Relaxed point defects in RbYSSe (R3m)

Each is one defect in a periodic cell, named by the atoms that it adds and removes. Nearby atoms may have rearranged, and its site needn't be the most stable one. Unless it was free, the lattice is the bulk crystal's, which may come from another functional.

Se in place of one Y atom (Rb12S12Se13Y11, charge -3), loosely relaxed in r2SCAN:
48
Lattice="-8.2866 2.3921 -7.8053 -2.0716 -8.3724 -7.8053 -10.3582 1.1961 7.8053" pbc="T T T"
Y -10.372 -3.602 -11.606
S -10.364 -5.964 -10.151
S -6.273 -5.933 -10.193
S -12.391 -2.386 -10.163
S -8.339 -2.389 -10.201
Rb -8.37 -4.759 -7.767
Rb -4.323 -4.76 -7.81
Rb -10.336 -1.076 -7.819
Rb -12.378 -4.756 -7.74
Rb -6.247 -1.383 -7.69
Rb -16.376 -4.829 -7.645
Se -8.034 -7.216 -5.633
Se -4.097 -7.18 -5.395
Se -18.625 -3.571 -5.402
Se -6.238 -3.601 -5.357
Se -14.497 -3.499 -5.392
Se -10.371 -3.405 -5.435
Se -8.273 0.062 -5.396
Se -12.464 0.075 -5.311
Y -6.303 -6.007 -3.791
Y -14.431 -5.923 -3.805
Y -12.415 -2.394 -3.766
Y -8.354 -2.418 -3.803
Y -4.187 -2.4 -3.782
Y -16.579 -2.312 -3.787
Y -10.375 1.204 -3.797
Y -6.221 1.22 -3.785
Y -14.618 1.491 -3.746
Se -9.707 -6.831 -2.509
S -2.097 -1.191 -2.43
S -14.549 -1.099 -2.402
S -6.204 -1.145 -2.361
S -12.743 -4.595 -2.251
S -7.992 -4.595 -2.258
S -10.344 -1.161 -2.317
S -12.358 2.399 -2.317
S -16.873 1.834 -2.182
Rb -10.347 -3.749 -0.18
Rb -12.329 -7.082 -0.132
Rb -12.509 -0.057 -0.059
Rb -3.987 -0.024 -0.08
Rb -6.1 -3.466 0.048
Rb -8.286 0.068 0.044
Se -12.532 -2.463 2.337
Se -8.315 -2.358 2.344
Se -10.519 1.155 2.319
Se -14.551 1.183 2.434
Y -10.477 -1.179 3.821

Se in place of one Y atom (Rb12S12Se13Y11, charge -5), relaxed in r2SCAN:
48
Lattice="-8.2866 2.3921 -7.8053 -2.0716 -8.3724 -7.8053 -10.3582 1.1961 7.8053" pbc="T T T"
Y -10.308 -3.528 -11.571
S -6.234 -5.943 -10.161
S -8.257 -2.446 -10.152
S -10.32 -5.961 -10.148
S -12.351 -2.384 -10.115
Rb -16.545 -4.799 -7.86
Rb -10.246 -1.099 -7.835
Rb -12.354 -4.791 -7.748
Rb -8.338 -4.82 -7.735
Rb -14.339 -1.103 -7.744
Rb -4.457 -4.726 -7.636
Rb -6.304 -1.496 -7.643
Se -8.086 -7.209 -5.448
Se -4.058 -7.162 -5.356
Se -18.627 -3.579 -5.424
Se -14.455 -3.586 -5.446
Se -10.284 -3.4 -5.449
Se -12.333 0.048 -5.378
Se -8.229 0.06 -5.36
Se -6.237 -3.6 -5.228
Y -14.031 -5.976 -3.815
Y -16.582 -2.399 -3.812
Y -12.385 -2.433 -3.788
Y -4.067 -2.357 -3.764
Y -10.314 1.217 -3.773
Y -6.138 1.205 -3.769
Y -14.512 1.251 -3.791
Y -6.278 -5.999 -3.708
Y -8.333 -2.441 -3.706
Se -11.421 -6.584 -3.351
S -14.553 -1.225 -2.595
S -2.068 -1.195 -2.338
S -10.326 -1.13 -2.316
S -6.161 -1.135 -2.314
S -12.356 2.381 -2.316
S -8.002 -4.624 -2.167
S -16.273 1.747 -1.962
S -12.836 -4.192 -1.95
Rb -12.244 -7.066 -0.191
Rb -12.872 -0.279 -0.225
Rb -10.351 -3.56 -0.054
Rb -4.002 0.04 -0.026
Rb -8.254 0.069 0.058
Se -10.874 0.904 1.769
Se -12.446 -2.419 2.446
Se -8.264 -2.355 2.36
Se -14.532 1.185 2.448
Y -10.12 -0.777 3.985

Se in place of one Y atom (Rb12S12Se13Y11, charge -2, atomic moments summing to 0.7 μB), relaxed in r2SCAN:
48
Lattice="-8.2866 2.3921 -7.8053 -2.0716 -8.3724 -7.8053 -10.3582 1.1961 7.8053" pbc="T T T"
Y -10.348 -3.603 -11.565
S -10.347 -5.987 -10.125
S -6.25 -5.976 -10.118
S -8.285 -2.475 -10.106
S -12.351 -2.374 -10.124
Rb -16.622 -4.763 -7.868
Rb -12.461 -4.751 -7.822
Rb -10.311 -1.08 -7.817
Rb -8.35 -4.847 -7.695
Rb -4.247 -4.767 -7.715
Rb -6.235 -1.302 -7.722
Rb -14.375 -1.13 -7.718
Se -8.056 -7.276 -5.387
Se -18.625 -3.595 -5.369
Se -14.49 -3.602 -5.374
Se -10.251 -3.267 -5.409
Se -4.104 -7.185 -5.331
Se -6.199 -3.586 -5.299
Se -12.406 -0.02 -5.293
Se -8.26 0.006 -5.322
Se -10.79 -5.814 -5.221
Y -16.57 -2.413 -3.761
Y -6.203 1.199 -3.755
Y -6.253 -5.968 -3.688
Y -14.47 -5.934 -3.696
Y -12.43 -2.451 -3.688
Y -4.105 -2.38 -3.75
Y -14.54 1.23 -3.725
Y -10.352 1.183 -3.737
Y -8.219 -2.42 -3.618
S -14.529 -1.226 -2.355
S -10.338 -1.18 -2.261
S -2.048 -1.192 -2.314
S -6.14 -1.135 -2.283
S -12.41 2.369 -2.279
S -12.668 -4.661 -2.194
S -8.033 -4.649 -2.176
S -16.58 2.121 -2.216
Rb -12.337 -7.137 -0.052
Rb -10.352 -3.649 -0.05
Rb -12.574 -0.091 -0.061
Rb -4.031 -0.017 0.035
Rb -8.266 0.06 0.104
Se -10.658 0.944 2.346
Se -8.285 -2.421 2.431
Se -12.417 -2.418 2.457
Se -14.501 1.207 2.453
Y -10.285 -1.25 4.132

Se in place of one Y atom (Rb12S12Se13Y11, charge -4, atomic moments summing to 0.7 μB), relaxed in r2SCAN:
48
Lattice="-8.2866 2.3921 -7.8053 -2.0716 -8.3724 -7.8053 -10.3582 1.1961 7.8053" pbc="T T T"
Y -10.311 -3.543 -11.568
S -6.211 -5.95 -10.162
S -8.256 -2.41 -10.159
S -10.313 -5.958 -10.13
S -12.345 -2.38 -10.117
Rb -16.532 -4.785 -7.842
Rb -10.259 -1.099 -7.807
Rb -12.347 -4.775 -7.74
Rb -8.315 -4.804 -7.72
Rb -4.383 -4.716 -7.665
Rb -6.269 -1.44 -7.666
Rb -14.346 -1.109 -7.745
Se -8.09 -7.219 -5.427
Se -4.061 -7.158 -5.352
Se -18.621 -3.577 -5.412
Se -14.459 -3.585 -5.422
Se -10.293 -3.398 -5.428
Se -8.227 0.058 -5.353
Se -6.217 -3.592 -5.254
Se -12.354 0.041 -5.344
Se -11.474 -6.618 -3.783
Y -14.184 -5.971 -3.797
Y -16.575 -2.393 -3.803
Y -12.377 -2.438 -3.771
Y -10.312 1.22 -3.767
Y -6.15 1.21 -3.764
Y -14.512 1.26 -3.771
Y -6.277 -5.987 -3.707
Y -8.32 -2.446 -3.707
Y -4.088 -2.363 -3.748
S -14.553 -1.228 -2.518
S -2.061 -1.192 -2.329
S -10.325 -1.137 -2.304
S -6.159 -1.133 -2.311
S -12.36 2.385 -2.303
S -8.028 -4.638 -2.17
S -12.766 -4.338 -1.995
S -16.356 1.875 -1.999
Rb -12.238 -7.067 -0.209
Rb -12.807 -0.227 -0.219
Rb -10.336 -3.556 -0.036
Rb -4.008 0.034 -0.001
Rb -8.234 0.063 0.064
Se -10.863 0.9 1.849
Se -8.261 -2.359 2.382
Se -12.429 -2.405 2.461
Se -14.509 1.2 2.459
Y -10.189 -0.924 4.008

Rb in place of one S atom (Rb13S11Se12Y12, charge +1), loosely relaxed in r2SCAN:
48
Lattice="-8.2866 2.3921 -7.8053 -2.0716 -8.3724 -7.8053 -10.3582 1.1961 7.8053" pbc="T T T"
Y -10.381 -3.535 -11.597
S -12.426 -2.382 -10.168
S -6.202 -6.032 -10.124
S -8.324 -2.355 -10.124
Rb -10.348 -5.963 -8.021
Rb -16.71 -4.768 -7.813
Rb -13.047 -4.492 -7.769
Rb -10.352 -1.161 -7.825
Rb -7.686 -4.444 -7.747
Se -8.291 -7.172 -5.477
Se -10.356 -3.59 -5.474
Se -4.127 -7.187 -5.374
Se -12.465 -0.02 -5.407
Se -8.286 0.019 -5.374
Se -18.683 -3.609 -5.312
Se -14.608 -3.539 -5.291
Se -6.101 -3.522 -5.308
Se -16.585 -0.115 -5.292
Y -14.49 -5.975 -3.793
Y -10.347 -5.972 -3.833
Y -6.204 -5.973 -3.824
Y -12.455 -2.398 -3.796
Y -8.275 -2.385 -3.822
Y -14.519 1.178 -3.795
Y -10.415 1.163 -3.833
Y -6.179 1.151 -3.792
Y -16.634 -2.426 -3.684
Y -4.085 -2.359 -3.739
S -12.403 -4.794 -2.405
S -8.27 -4.775 -2.391
S -10.375 -1.239 -2.408
S -6.202 -1.197 -2.362
S -2.018 -1.165 -2.362
S -16.568 2.422 -2.406
S -12.475 2.401 -2.41
S -14.51 -1.2 -2.328
Rb -12.43 0 -0.051
Rb -10.41 -3.71 -0.008
Rb -14.376 -3.608 -0.007
Rb -6.206 -3.583 -0.014
Rb -8.337 -0.668 0.036
Rb -4.109 -0.012 -0.019
Rb -16.531 0.114 -0.007
Se -10.343 1.206 2.341
Se -12.395 -2.372 2.42
Se -14.469 1.216 2.42
Y -10.348 -1.187 4.014
Rb -10.359 1.196 7.794

Rb in place of one S atom (Rb13S11Se12Y12, charge +3), loosely relaxed in r2SCAN:
48
Lattice="-8.2866 2.3921 -7.8053 -2.0716 -8.3724 -7.8053 -10.3582 1.1961 7.8053" pbc="T T T"
Rb -10.347 -5.974 -15.56
Se -12.318 -4.839 -13.011
Y -10.337 -3.164 -11.848
S -6.304 -6.059 -10.113
S -12.328 -2.429 -10.14
S -8.401 -2.429 -10.113
Rb -10.405 -5.988 -9.923
Rb -16.59 -4.758 -7.799
Rb -4.155 -4.81 -7.77
Rb -10.329 -1.165 -7.766
Rb -6.244 -1.193 -7.769
Rb -8.096 -4.677 -7.561
Rb -12.644 -4.642 -7.567
Se -12.676 -0.142 -5.491
Se -10.361 -3.555 -5.35
Se -8.259 -7.197 -5.35
Se -14.602 -3.602 -5.267
Se -6.143 -3.547 -5.275
Se -18.741 -3.644 -5.206
Se -8.279 0.124 -5.204
Y -10.749 0.969 -4.078
Y -5.843 1.003 -4.036
Y -10.317 -5.957 -3.758
Y -14.413 -5.99 -3.702
Y -6.196 -5.987 -3.737
Y -12.505 -2.467 -3.711
Y -16.624 -2.42 -3.653
Y -8.283 -2.373 -3.737
Y -4.113 -2.373 -3.673
Y -14.603 1.168 -3.712
S -10.362 -1.11 -2.381
S -12.354 2.346 -2.381
S -12.406 -4.792 -2.292
S -8.268 -4.774 -2.338
S -14.531 -1.213 -2.28
S -2.045 -1.18 -2.287
S -6.196 -1.094 -2.332
S -16.567 2.416 -2.292
Rb -12.355 0.045 -0.107
Rb -10.343 -3.615 0.006
Rb -6.319 -3.648 -0.036
Rb -4.102 0.009 0.039
Rb -8.269 -0.252 0.234
Se -12.406 -2.153 2.326
Se -14.287 1.101 2.329
Se -10.31 1.224 2.446
Se -8.349 -2.469 2.537
Y -10.323 -1.113 4.102

Rb in place of one S atom (Rb13S11Se12Y12, charge +2, atomic moments summing to 0.7 μB), loosely relaxed in r2SCAN:
48
Lattice="-8.2866 2.3921 -7.8053 -2.0716 -8.3724 -7.8053 -10.3582 1.1961 7.8053" pbc="T T T"
Rb -10.354 -5.977 -15.564
Se -12.326 -4.84 -13.022
Y -10.332 -3.201 -11.808
S -6.253 -6.039 -10.113
S -12.349 -2.416 -10.145
S -8.364 -2.397 -10.113
Rb -10.451 -6.01 -9.864
Rb -16.594 -4.756 -7.797
Rb -4.146 -4.808 -7.768
Rb -10.331 -1.18 -7.775
Rb -6.238 -1.187 -7.767
Rb -8.082 -4.667 -7.584
Rb -12.67 -4.631 -7.566
Se -12.659 -0.131 -5.488
Se -8.269 -7.19 -5.36
Se -10.361 -3.567 -5.362
Se -14.593 -3.589 -5.271
Se -6.151 -3.552 -5.294
Se -18.722 -3.635 -5.242
Se -8.281 0.118 -5.214
Y -10.73 0.979 -4.04
Y -5.87 1.025 -3.991
Y -10.326 -5.962 -3.76
Y -14.43 -5.988 -3.712
Y -6.204 -5.984 -3.745
Y -12.487 -2.452 -3.716
Y -16.617 -2.415 -3.655
Y -8.284 -2.382 -3.744
Y -4.117 -2.373 -3.689
Y -14.584 1.176 -3.716
S -10.36 -1.158 -2.379
S -12.396 2.372 -2.38
S -12.41 -4.788 -2.291
S -8.269 -4.774 -2.336
S -14.524 -1.209 -2.272
S -2.047 -1.184 -2.292
S -6.197 -1.122 -2.337
S -16.567 2.413 -2.29
Rb -12.337 0.056 -0.099
Rb -10.342 -3.619 0.008
Rb -6.306 -3.642 -0.036
Rb -4.118 0.018 0.028
Rb -8.272 -0.28 0.235
Se -12.399 -2.185 2.332
Se -14.31 1.123 2.334
Se -10.313 1.223 2.45
Se -8.333 -2.469 2.532
Y -10.325 -1.128 4.092

Rb in place of one Se atom (Rb13S12Se11Y12, charge +1), relaxed in r2SCAN:
48
Lattice="-8.2866 2.3921 -7.8053 -2.0716 -8.3724 -7.8053 -10.3582 1.1961 7.8053" pbc="T T T"
Y -10.335 -3.577 -11.388
S -12.468 -2.403 -10.119
S -10.394 -6.004 -10.046
S -6.171 -6.006 -10.02
S -8.292 -2.327 -10.027
Rb -16.106 -4.979 -8.064
Rb -4.114 -4.77 -7.758
Rb -14.516 -1.215 -7.759
Rb -10.379 -1.199 -7.751
Rb -6.188 -1.192 -7.764
Rb -12.424 -4.778 -7.749
Rb -8.307 -4.789 -7.735
Rb -18.619 -3.96 -6.455
Se -8.294 -7.198 -5.36
Se -3.991 -7.161 -5.377
Se -6.227 -3.597 -5.387
Se -12.439 -0.026 -5.379
Se -8.165 0.097 -5.368
Se -14.641 -3.579 -5.334
Se -10.376 -3.586 -5.347
Y -14.54 -5.971 -3.775
Y -6.182 -5.994 -3.817
Y -12.457 -2.396 -3.779
Y -8.285 -2.397 -3.781
Y -4.177 -2.424 -3.816
Y -14.509 1.167 -3.796
Y -10.298 1.189 -3.819
Y -10.354 -5.987 -3.742
Y -16.596 -2.386 -3.548
Y -6.204 1.149 -3.491
S -12.339 2.339 -2.473
S -10.356 -1.171 -2.407
S -2.18 -1.246 -2.447
S -12.439 -4.797 -2.319
S -8.269 -4.802 -2.33
S -6.244 -1.262 -2.274
S -14.476 -1.178 -2.295
S -16.567 2.4 -2.293
Rb -0.438 -0.196 -0.251
Rb -10.357 -3.312 -0.144
Rb -12.422 -0.013 0.039
Rb -8.313 -0.031 0.068
Rb -4.161 -0.028 0.067
Se -12.4 -2.471 2.464
Se -8.34 -2.49 2.482
Se -10.373 1.196 2.465
Se -14.593 1.3 2.457
Y -10.367 -1.212 4.042

Rb in place of one Se atom (Rb13S12Se11Y12, charge +3), loosely relaxed in r2SCAN:
48
Lattice="-8.2866 2.3921 -7.8053 -2.0716 -8.3724 -7.8053 -10.3582 1.1961 7.8053" pbc="T T T"
Y -10.659 -3.439 -11.285
S -6.328 -5.936 -10.258
S -8.293 -2.519 -10.257
S -10.261 -5.941 -10.241
S -12.593 -2.329 -10.052
Rb -16.379 -4.911 -8.021
Rb -12.457 -4.817 -7.754
Rb -8.298 -4.796 -7.802
Rb -4.157 -4.809 -7.794
Rb -10.317 -1.179 -7.769
Rb -6.234 -1.214 -7.792
Rb -14.543 -1.254 -7.703
Rb -18.607 -3.705 -5.557
Se -8.303 -7.191 -5.418
Se -3.989 -7.128 -5.377
Se -10.372 -3.61 -5.415
Se -6.223 -3.607 -5.413
Se -12.399 0.001 -5.402
Se -8.149 0.081 -5.363
Se -14.642 -3.564 -5.327
Se -16.602 -0.14 -5.331
Y -14.534 -5.984 -3.796
Y -10.395 -6.012 -3.796
Y -6.28 -5.987 -3.833
Y -8.317 -2.478 -3.826
Y -12.356 -2.386 -3.817
Y -4.165 -2.421 -3.831
Y -14.447 1.239 -3.825
Y -10.313 1.203 -3.831
Y -16.261 -2.213 -3.461
Y -6.233 0.812 -3.439
S -12.454 -4.785 -2.365
S -8.319 -4.823 -2.368
S -10.314 -1.168 -2.419
S -2.129 -1.239 -2.422
S -16.573 2.361 -2.363
S -12.362 2.392 -2.429
S -6.232 -1.423 -2.223
S -14.315 -1.097 -2.239
Rb -10.363 -3.412 -0.187
Rb -0.176 -0.108 -0.218
Rb -4.101 0.004 0.043
Rb -12.385 0.017 0.063
Rb -8.329 -0.033 0.063
Se -12.421 -2.535 2.447
Se -10.394 1.168 2.439
Se -14.626 1.267 2.458
Y -10.366 -1.235 4.007

Rb in place of one Se atom (Rb13S12Se11Y12, charge +2, atomic moments summing to 0.6 μB), loosely relaxed in r2SCAN:
48
Lattice="-8.2866 2.3921 -7.8053 -2.0716 -8.3724 -7.8053 -10.3582 1.1961 7.8053" pbc="T T T"
Y -10.442 -3.514 -11.325
S -10.346 -5.988 -10.095
S -6.231 -5.984 -10.086
S -12.5 -2.367 -10.093
S -8.292 -2.354 -10.062
Rb -16.175 -4.96 -8.076
Rb -12.435 -4.791 -7.756
Rb -8.302 -4.784 -7.75
Rb -4.136 -4.78 -7.773
Rb -10.356 -1.181 -7.752
Rb -6.201 -1.2 -7.769
Rb -14.517 -1.23 -7.735
Rb -18.621 -4.002 -6.291
Se -8.29 -7.193 -5.373
Se -3.952 -7.151 -5.384
Se -10.379 -3.588 -5.366
Se -6.227 -3.599 -5.383
Se -12.42 -0.01 -5.378
Se -8.145 0.114 -5.364
Se -14.674 -3.576 -5.339
Y -14.545 -5.967 -3.778
Y -10.372 -5.995 -3.763
Y -6.194 -6 -3.828
Y -12.44 -2.394 -3.795
Y -8.305 -2.419 -3.796
Y -4.16 -2.427 -3.828
Y -14.496 1.189 -3.808
Y -10.298 1.198 -3.819
Y -16.486 -2.307 -3.5
Y -6.217 0.998 -3.435
S -12.345 2.348 -2.467
S -8.274 -4.808 -2.352
S -10.356 -1.169 -2.415
S -2.171 -1.239 -2.445
S -12.442 -4.792 -2.331
S -14.434 -1.15 -2.27
S -16.567 2.401 -2.302
S -6.229 -1.326 -2.249
Rb -0.371 -0.173 -0.268
Rb -10.356 -3.352 -0.16
Rb -12.417 -0.001 0.047
Rb -8.324 -0.03 0.07
Rb -4.132 -0.011 0.065
Se -12.393 -2.496 2.453
Se -8.344 -2.505 2.477
Se -10.389 1.194 2.458
Se -14.618 1.306 2.459
Y -10.367 -1.21 4.037

Rb in place of one Y atom (Rb13S12Se12Y11, charge -2), relaxed in r2SCAN:
48
Lattice="-8.2866 2.3921 -7.8053 -2.0716 -8.3724 -7.8053 -10.3582 1.1961 7.8053" pbc="T T T"
Y -10.355 -3.6 -11.576
S -6.263 -5.968 -10.162
S -8.299 -2.444 -10.163
S -10.356 -5.983 -10.121
S -12.366 -2.385 -10.14
Rb -16.59 -4.785 -7.848
Rb -10.311 -1.093 -7.831
Rb -12.405 -4.786 -7.742
Rb -8.326 -4.81 -7.737
Rb -4.278 -4.759 -7.747
Rb -6.258 -1.329 -7.748
Rb -14.349 -1.111 -7.74
Se -8.05 -7.291 -5.463
Se -10.337 -3.333 -5.463
Se -4.098 -7.192 -5.358
Se -18.638 -3.587 -5.399
Se -14.523 -3.58 -5.418
Se -8.273 0.043 -5.357
Se -6.219 -3.593 -5.336
Se -12.398 0.019 -5.327
Y -14.493 -5.965 -3.799
Y -16.578 -2.398 -3.785
Y -12.43 -2.415 -3.774
Y -4.142 -2.392 -3.773
Y -14.521 1.203 -3.773
Y -6.219 1.201 -3.771
Rb -10.357 -5.983 -3.681
Y -6.219 -5.983 -3.74
Y -8.29 -2.398 -3.74
Y -10.351 1.197 -3.748
S -14.525 -1.213 -2.381
S -2.065 -1.196 -2.374
S -10.356 -1.182 -2.304
S -6.177 -1.148 -2.333
S -12.415 2.383 -2.305
S -12.742 -4.627 -2.213
S -7.976 -4.607 -2.184
S -16.591 2.041 -2.21
Rb -12.391 -7.157 -0.047
Rb -10.365 -3.606 -0.043
Rb -12.55 -0.071 -0.037
Rb -4.028 -0.014 -0.028
Rb -8.274 0.019 0.065
Se -10.584 1.065 2.313
Se -12.454 -2.437 2.425
Se -8.288 -2.42 2.386
Se -14.551 1.194 2.423
Y -10.335 -1.199 4.006

Y in place of one S atom (Rb12S11Se12Y13, charge +1, atomic moments summing to 1.5 μB), relaxed in r2SCAN:
48
Lattice="-8.2866 2.3921 -7.8053 -2.0716 -8.3724 -7.8053 -10.3582 1.1961 7.8053" pbc="T T T"
Y -10.647 -3.294 -11.892
S -6.367 -6.012 -10.158
S -8.392 -2.507 -10.158
Y -9.049 -5.222 -10.081
S -12.469 -2.382 -10.144
Rb -16.627 -4.775 -7.75
Rb -4.2 -4.772 -7.806
Rb -10.433 -1.263 -7.791
Rb -6.233 -1.251 -7.806
Rb -14.522 -1.207 -7.75
Rb -8.336 2.365 -7.752
Rb -12.491 -4.785 -7.729
Rb -8.092 -4.672 -7.261
Se -4.286 -7.202 -5.417
Se -8.379 -0.108 -5.416
Se -8.334 -7.207 -5.296
Se -14.53 -3.598 -5.329
Se -10.409 -3.613 -5.296
Se -12.464 -0.018 -5.344
Se -18.803 -3.679 -5.168
Se -6.145 -3.547 -5.235
Y -6.103 0.8 -4.085
Y -16.542 -2.374 -3.761
Y -10.411 1.167 -3.796
Y -14.519 -5.986 -3.732
Y -10.407 -6.008 -3.691
Y -6.281 -6 -3.706
Y -12.447 -2.4 -3.721
Y -8.337 -2.437 -3.706
Y -4.113 -2.374 -3.696
Y -14.518 1.187 -3.721
S -12.475 -4.787 -2.283
S -8.315 -4.799 -2.274
S -14.53 -1.212 -2.307
S -10.355 -1.191 -2.325
S -6.225 -1.235 -2.339
S -2.071 -1.196 -2.287
S -16.599 2.356 -2.283
S -12.425 2.394 -2.325
Rb -12.333 0.057 -0.073
Rb -4.239 -0.03 0.014
Rb -10.377 -3.637 0.055
Rb -8.319 -0.05 0.076
Se -12.42 -2.181 2.312
Se -14.314 1.099 2.312
Se -8.31 -2.411 2.477
Se -10.365 1.193 2.512
Y -10.373 -1.206 4.074

Y in place of one S atom (Rb12S11Se12Y13, charge +3, atomic moments summing to 1.3 μB), loosely relaxed in r2SCAN:
48
Lattice="-8.2866 2.3921 -7.8053 -2.0716 -8.3724 -7.8053 -10.3582 1.1961 7.8053" pbc="T T T"
Se -8.527 -4.874 -12.752
Y -9.945 -2.779 -11.661
Y -11.264 -5.452 -11.197
S -12.209 -2.651 -10.253
S -6.15 -5.982 -10
S -8.095 -2.16 -9.98
Rb -14.599 -1.371 -7.85
Rb -16.571 -4.792 -7.738
Rb -8.26 -4.766 -7.734
Rb -10.292 -1.168 -7.719
Rb -6.162 -1.091 -7.653
Rb -8.247 2.312 -7.736
Rb -12.465 -4.66 -7.585
Se -4.182 -7.102 -5.604
Se -12.727 -0.283 -5.522
Se -8.274 -7.223 -5.379
Se -14.627 -3.666 -5.281
Se -10.327 -3.537 -5.309
Se -6.201 -3.532 -5.326
Se -8.345 0.238 -4.961
Y -6.206 -5.99 -3.899
Y -10.293 -5.962 -3.761
Y -10.851 0.441 -3.843
Y -14.576 1.154 -3.821
Y -14.478 -6.029 -3.652
Y -12.548 -2.644 -3.694
Y -8.262 -2.473 -3.655
Y -4.132 -2.358 -3.746
Y -16.527 -2.386 -3.606
Y -5.956 1.042 -3.564
S -12.057 2.386 -2.46
S -12.41 -4.904 -2.264
S -8.211 -4.866 -2.348
S -2.043 -1.259 -2.299
S -14.46 -1.152 -2.307
S -16.444 2.446 -2.293
S -10.455 -1.498 -2.188
S -6.172 -1.308 -2.242
Rb -14.434 -3.45 0.031
Rb -4.163 -0.103 0.042
Rb -12.407 0.219 -0.038
Rb -10.364 -3.803 0.114
Rb -8.331 -0.084 0.056
Se -12.352 -1.979 2.284
Se -8.335 -2.456 2.483
Se -14.468 1.205 2.503
Se -10.318 1.296 2.462
Y -10.207 -0.965 4.085

Y in place of one S atom (Rb12S11Se12Y13, charge +5), loosely relaxed in r2SCAN:
48
Lattice="-8.2866 2.3921 -7.8053 -2.0716 -8.3724 -7.8053 -10.3582 1.1961 7.8053" pbc="T T T"
Se -12.287 -4.863 -12.966
Y -10.275 -2.877 -11.699
Y -10.45 -6.018 -11.515
S -6.169 -6.032 -10.078
S -12.354 -2.419 -10.145
S -8.304 -2.323 -10.081
Rb -16.585 -4.787 -7.795
Rb -4.123 -4.771 -7.757
Rb -10.349 -1.157 -7.76
Rb -6.197 -1.184 -7.752
Rb -12.549 -4.68 -7.651
Rb -8.188 -4.73 -7.661
Se -12.794 -0.215 -5.547
Se -8.239 -7.19 -5.361
Se -10.344 -3.54 -5.357
Se -14.617 -3.629 -5.304
Se -6.187 -3.572 -5.299
Se -8.284 0.171 -5.144
Se -18.821 -3.69 -5.041
Y -11.03 0.8 -4.008
Y -5.569 0.911 -3.883
Y -10.322 -5.962 -3.789
Y -14.336 -5.994 -3.715
Y -6.281 -5.957 -3.724
Y -12.525 -2.542 -3.743
Y -8.296 -2.464 -3.72
Y -4.147 -2.395 -3.688
Y -14.668 1.19 -3.747
Y -16.513 -2.36 -3.611
S -10.388 -1.177 -2.398
S -12.413 2.356 -2.401
S -12.377 -4.804 -2.29
S -8.294 -4.791 -2.328
S -14.492 -1.189 -2.287
S -2.066 -1.191 -2.311
S -6.196 -1.127 -2.334
S -16.558 2.443 -2.292
Rb -6.379 -3.685 -0.051
Rb -12.303 0.076 -0.123
Rb -12.412 -7.171 -0.039
Rb -10.365 -3.604 0.012
Rb -4.107 -0.016 0.047
Rb -8.259 -0.152 0.151
Se -12.403 -2.07 2.307
Se -14.218 1.062 2.314
Se -10.283 1.242 2.419
Se -8.377 -2.47 2.504
Y -10.288 -1.042 4.089

Y in place of one S atom (Rb12S11Se12Y13, charge -1), loosely relaxed in r2SCAN:
48
Lattice="-8.2866 2.3921 -7.8053 -2.0716 -8.3724 -7.8053 -10.3582 1.1961 7.8053" pbc="T T T"
Se -12.319 -4.857 -12.97
Y -10.222 -3.258 -11.594
Y -10.89 -6.273 -10.815
S -12.398 -2.336 -10.151
S -6.038 -5.963 -10.101
S -8.185 -2.247 -10.101
Rb -16.644 -4.75 -7.788
Rb -8.224 -4.753 -7.837
Rb -12.498 -4.694 -7.76
Rb -10.321 -1.166 -7.759
Rb -8.294 2.388 -7.755
Rb -4.081 -4.795 -7.743
Rb -6.2 -1.134 -7.741
Se -12.698 -0.156 -5.574
Se -8.255 -7.164 -5.4
Se -14.552 -3.62 -5.371
Se -10.329 -3.567 -5.399
Se -6.193 -3.573 -5.373
Se -18.665 -3.604 -5.262
Se -8.294 0.137 -5.153
Y -14.387 -5.969 -3.772
Y -10.319 -5.957 -3.79
Y -6.211 -5.99 -3.76
Y -12.443 -2.393 -3.771
Y -8.295 -2.385 -3.754
Y -4.12 -2.383 -3.775
Y -10.904 0.878 -3.791
Y -5.863 1.147 -3.779
Y -14.513 1.185 -3.77
Y -16.529 -2.368 -3.727
S -8.286 -4.784 -2.353
S -12.391 -4.816 -2.327
S -10.398 -1.409 -2.285
S -14.508 -1.197 -2.29
S -6.145 -1.202 -2.345
S -2.048 -1.184 -2.334
S -16.581 2.444 -2.326
S -12.621 2.464 -2.289
Rb -6.333 -3.662 -0.064
Rb -12.306 0.075 -0.084
Rb -10.364 -3.672 0.018
Rb -8.248 -0.108 0.035
Rb -4.094 0.014 0.047
Se -8.334 -2.422 2.432
Se -12.379 -2.246 2.357
Se -14.355 1.167 2.362
Se -10.279 1.241 2.394
Y -10.288 -1.107 4.031

Y in place of one S atom (Rb12S11Se12Y13, charge -3, atomic moments summing to 2.6 μB), loosely relaxed in r2SCAN:
48
Lattice="-8.2866 2.3921 -7.8053 -2.0716 -8.3724 -7.8053 -10.3582 1.1961 7.8053" pbc="T T T"
Y -10.363 -3.642 -11.536
S -6.138 -5.97 -10.102
S -12.493 -2.339 -10.137
S -8.243 -2.323 -10.102
Y -10.386 -6.011 -9.404
Rb -16.599 -4.78 -7.797
Rb -10.378 -1.256 -7.832
Rb -8.301 2.385 -7.773
Rb -12.716 -4.596 -7.677
Rb -8.027 -4.62 -7.675
Se -8.302 -7.183 -5.401
Se -4.188 -7.154 -5.44
Se -18.614 -3.571 -5.404
Se -10.372 -3.598 -5.398
Se -8.29 -0.052 -5.443
Se -12.475 -0.027 -5.416
Se -14.559 -3.57 -5.301
Se -6.162 -3.558 -5.346
Y -14.516 -5.988 -3.752
Y -10.359 -5.98 -3.791
Y -6.195 -5.993 -3.781
Y -12.415 -2.381 -3.76
Y -8.29 -2.364 -3.782
Y -4.122 -2.379 -3.76
Y -14.487 1.203 -3.758
Y -10.338 1.21 -3.802
Y -16.619 -2.418 -3.697
Y -6.258 1.216 -3.74
S -8.288 -4.781 -2.351
S -12.41 -4.792 -2.313
S -10.366 -1.252 -2.339
S -6.203 -1.272 -2.332
S -14.472 -1.175 -2.288
S -2.056 -1.184 -2.299
S -16.573 2.421 -2.314
S -12.483 2.421 -2.343
Rb -14.442 -3.562 0.019
Rb -10.37 -3.614 0.009
Rb -6.263 -3.616 -0.007
Rb -16.521 0.043 0.017
Rb -4.205 0.018 -0.029
Rb -12.336 0.055 -0.025
Rb -8.276 -0.353 0.133
Se -12.404 -2.381 2.417
Se -14.473 1.206 2.414
Se -10.346 1.203 2.437
Se -8.296 -2.454 2.506
Y -10.373 -1.205 4.053
